Relaxed surfaces of DyPaO4 (R-3m)

Miller indices refer to the conventional cell with roughly a = 3.9 Å, c = 18.0 Å. A slab's termination, or an adsorbate's site, needn't be the most stable one. Unless it was free, the lattice is the bulk crystal's, which may come from another functional.

A (01-12) slab (5 Dy, 20 O and 5 Pa atoms), relaxed in r2SCAN:
30
Lattice="3.8515 0 0 0 6.4446 0 0 0 29.6543" pbc="T T F"
O 0 1.875 7.742
O 1.926 5.367 7.862
Pa 1.926 0.911 8.546
Dy 0 4.106 8.67
O 1.926 2.948 9.334
O 0 6.348 9.428
O 1.926 0.777 10.879
O 0 4.149 10.931
Dy 1.926 2.977 11.707
Pa 0 6.22 11.689
O 0 1.809 12.454
O 1.926 5.205 12.503
O 0 6.063 14.008
O 1.926 3.027 14.084
Dy 0 1.841 14.827
Pa 1.926 5.063 14.827
O 1.926 0.655 15.57
O 0 4.063 15.646
O 0 1.873 17.2
O 1.926 4.922 17.151
Dy 1.926 0.705 17.947
Pa 0 3.906 17.965
O 0 5.977 18.723
O 1.926 2.905 18.775
O 0 3.778 20.226
O 1.926 0.734 20.321
Dy 0 6.021 20.985
Pa 1.926 2.771 21.108
O 1.926 4.759 21.793
O 0 1.807 21.912
